Relaxed surfaces of MgCdIr5NiB2 (P2/m)

Miller indices refer to the conventional cell with roughly a = 10.1 Å, b = 2.8 Å, c = 9.2 Å, beta = 93.5°. A slab's termination, or an adsorbate's site, needn't be the most stable one. Unless it was free, the lattice is the bulk crystal's, which may come from another functional.

A (001) slab with NH3 added as an adsorbate (B12Cd6H3Ir30Mg6NNi6), relaxed in r2SCAN with the first 30 atoms held:
64
Lattice="8.4484 0 0 0 9.9485 0 0 0 22.5404" pbc="T T F"
B 0 6.218 6.351
B 2.816 6.218 6.351
B 5.632 6.218 6.351
Ir 1.408 7.603 6.709
Ir 4.224 7.603 6.709
Ir 7.04 7.603 6.709
Ni 1.408 4.893 6.785
Ni 4.224 4.893 6.785
Ni 7.04 4.893 6.785
Ir 0 0.039 7.033
Ir 2.816 0.039 7.033
Ir 5.632 0.039 7.033
Ir 1.408 2.267 7.151
Ir 4.224 2.267 7.151
Ir 7.04 2.267 7.151
B 0 3.723 7.814
B 2.816 3.723 7.814
B 5.632 3.723 7.814
Cd 0 6.392 9.013
Cd 2.816 6.392 9.013
Cd 5.632 6.392 9.013
Ir 1.408 8.976 9.062
Ir 4.224 8.976 9.062
Ir 7.04 8.976 9.062
Mg 0 1.431 9.426
Mg 2.816 1.431 9.426
Mg 5.632 1.431 9.426
Ir 1.408 3.901 9.413
Ir 4.224 3.901 9.413
Ir 7.04 3.901 9.413
B 0.004 8.714 10.646
B 2.812 8.714 10.646
B 5.632 8.72 10.649
Ir 1.408 7.365 11.434
Ir 4.234 7.362 11.442
Ir 7.031 7.362 11.442
Ni 1.408 0.035 11.513
Ni 4.218 0.015 11.496
Ni 7.046 0.015 11.496
Ir 2.839 4.95 11.53
Ir 8.426 4.95 11.53
Ir 4.217 2.603 11.626
Ir 7.048 2.603 11.626
Ir 5.632 4.958 11.6
Ir 1.408 2.579 11.658
B 5.632 1.261 12.467
B 2.845 1.278 12.557
B 8.42 1.278 12.557
Mg 2.83 8.475 13.535
Mg 8.434 8.475 13.535
Ir 1.408 5.9 13.601
Ir 4.07 5.944 13.609
Ir 7.194 5.944 13.609
Mg 5.632 8.34 13.702
Ir 1.408 0.911 14.011
Ir 4.294 0.911 13.968
Ir 6.97 0.911 13.968
Cd 2.823 3.478 14.298
Cd 8.442 3.478 14.298
Cd 5.632 3.637 14.292
N 1.408 0.501 16.146
H 1.408 9.458 16.356
H 0.581 0.906 16.572
H 2.235 0.906 16.572

A (001) slab with NH3 added as an adsorbate (B12Cd6H3Ir30Mg6NNi6), relaxed in r2SCAN with the first 30 atoms held:
64
Lattice="8.4484 0 0 0 9.9485 0 0 0 22.5404" pbc="T T F"
Cd 0 3.504 5.715
Cd 2.816 3.504 5.715
Cd 5.632 3.504 5.715
Ir 1.408 0.879 6.042
Ir 4.224 0.879 6.042
Ir 7.04 0.879 6.042
Ir 1.408 5.897 6.432
Ir 4.224 5.897 6.432
Ir 7.04 5.897 6.432
Mg 0 8.377 6.383
Mg 2.816 8.377 6.383
Mg 5.632 8.377 6.383
B 0 1.28 7.485
B 2.816 1.28 7.485
B 5.632 1.28 7.485
Ir 1.408 2.58 8.377
Ir 4.224 2.58 8.377
Ir 7.04 2.58 8.377
Ni 1.408 0.006 8.484
Ni 4.224 0.006 8.484
Ni 7.04 0.006 8.484
Ir 0 4.98 8.484
Ir 2.816 4.98 8.484
Ir 5.632 4.98 8.484
Ir 1.408 7.381 8.591
Ir 4.224 7.381 8.591
Ir 7.04 7.381 8.591
B 0 8.743 9.409
B 2.816 8.743 9.409
B 5.632 8.743 9.409
Mg 2.816 1.472 10.542
Mg 5.636 1.459 10.552
Mg 8.445 1.459 10.552
Ir 1.399 3.903 10.642
Ir 4.233 3.903 10.642
Ir 7.04 3.905 10.655
Ir 1.407 9.023 10.924
Ir 4.225 9.023 10.924
Ir 7.04 9.009 10.94
Cd 0.003 6.399 11.014
Cd 5.63 6.399 11.014
Cd 2.816 6.393 11.078
B 2.816 3.728 12.235
B 0.013 3.751 12.276
B 5.619 3.751 12.276
Ir 1.407 2.27 12.885
Ir 4.225 2.27 12.885
Ir 7.04 2.261 12.87
Ir 0.039 0.033 12.985
Ir 5.593 0.033 12.985
Ir 2.816 0.058 12.966
Ni 1.507 4.95 13.217
Ni 4.125 4.95 13.217
Ni 7.04 4.919 13.25
Ir 1.426 7.62 13.293
Ir 4.206 7.62 13.293
Ir 7.04 7.609 13.297
B 0.032 6.232 13.638
B 5.6 6.232 13.638
B 2.816 6.308 14.183
N 2.816 6.195 15.791
H 1.987 5.699 16.115
H 3.645 5.699 16.115
H 2.816 7.132 16.195
